Relaxed crystal structures

K2PdO2 (Immm), relaxed in HSE06:
{"group": "Immm", "cell": {"a": 3.113, "b": 6.075, "c": 8.598}, "sites": [["K", "4i", 0, 0, 0.3262], ["Pd", "2b", 0, 0.5, 0.5], ["O", "4g", 0, 0.2184, 0]]}

La2AsO2 (C2/m), relaxed in HSE06:
{"group": "C2/m", "cell": {"a": 5.78, "b": 13.527, "c": 5.744, "beta": 92.7}, "sites": [["La", "8j", 0.2615, 0.3387, 0.2465], ["As", "4i", 0.161, 0, 0.1619], ["O", "4g", 0, 0.2528, 0], ["O", "4h", 0, 0.2587, 0.5]]}

La2PtO2 (I4/mmm), relaxed in HSE06:
{"group": "I4/mmm", "cell": {"a": 3.958, "c": 12.896}, "sites": [["La", "4e", 0, 0, 0.3478], ["Pt", "2a", 0, 0, 0], ["O", "4d", 0, 0.5, 0.25]]}

La2PtO2 (P-3m1), relaxed in HSE06:
{"group": "P-3m1", "cell": {"a": 4.032, "c": 7.152}, "sites": [["La", "2d", "1/3", "2/3", 0.286], ["Pt", "1a", 0, 0, 0], ["O", "2d", "1/3", "2/3", 0.6241]]}

Ba2PtO2 (I4/mmm), relaxed in r2SCAN:
{"group": "I4/mmm", "cell": {"a": 3.932, "c": 13.142}, "sites": [["Ba", "4e", 0, 0, 0.3564], ["Pt", "2a", 0, 0, 0], ["O", "4e", 0, 0, 0.1576]]}

Ba2PtO2 (I4/mmm), relaxed in HSE06:
{"group": "I4/mmm", "cell": {"a": 3.924, "c": 13.133}, "sites": [["Ba", "4e", 0, 0, 0.3558], ["Pt", "2a", 0, 0, 0], ["O", "4e", 0, 0, 0.1571]]}

Ac2PtO2 (P-3m1), relaxed in HSE06:
{"group": "P-3m1", "cell": {"a": 4.182, "c": 7.329}, "sites": [["Ac", "2d", "1/3", "2/3", 0.2829], ["Pt", "1a", 0, 0, 0], ["O", "2d", "1/3", "2/3", 0.6232]]}

Sr2PtO2 (I4/mmm), relaxed in HSE06:
{"group": "I4/mmm", "cell": {"a": 3.652, "c": 12.896}, "sites": [["Sr", "4e", 0, 0, 0.3527], ["Pt", "2a", 0, 0, 0], ["O", "4e", 0, 0, 0.1601]]}

Ba2PdO2 (I4/mmm), relaxed in HSE06:
{"group": "I4/mmm", "cell": {"a": 3.905, "c": 13.273}, "sites": [["Ba", "4e", 0, 0, 0.3543], ["Pd", "2a", 0, 0, 0], ["O", "4e", 0, 0, 0.1576]]}

Sc2O2S (P63/mmc), relaxed in HSE06:
{"group": "P6_3/mmc", "cell": {"a": 3.521, "c": 12.529}, "sites": [["Sc", "4f", "1/3", "2/3", 0.3936], ["S", "2b", 0, 0, 0.25], ["O", "4f", "1/3", "2/3", 0.5652]]}

Ba2PtO2 (I4/m), relaxed in HSE06:
{"group": "I4/m", "cell": {"a": 8.755, "c": 5.445}, "sites": [["Ba", "8h", 0.1829, 0.3648, 0], ["Pt", "2a", 0, 0, 0], ["Pt", "2b", 0, 0, 0.5], ["O", "8h", 0.2671, 0.0911, 0]]}

Ba2PtO2 (I4/m), no spin, relaxed in HSE06:
{"group": "I4/m", "cell": {"a": 8.78, "c": 5.426}, "sites": [["Ba", "8h", 0.1822, 0.3641, 0], ["Pt", "2a", 0, 0, 0], ["Pt", "2b", 0, 0, 0.5], ["O", "8h", 0.2694, 0.0919, 0]]}

Ba2PtO2 (R-3m), relaxed in HSE06:
{"group": "R-3m", "cell": {"a": 4.615, "c": 19.53}, "sites": [["Ba", "6c", 0, 0, 0.2384], ["Pt", "3a", 0, 0, 0], ["O", "6c", 0, 0, 0.1051]]}
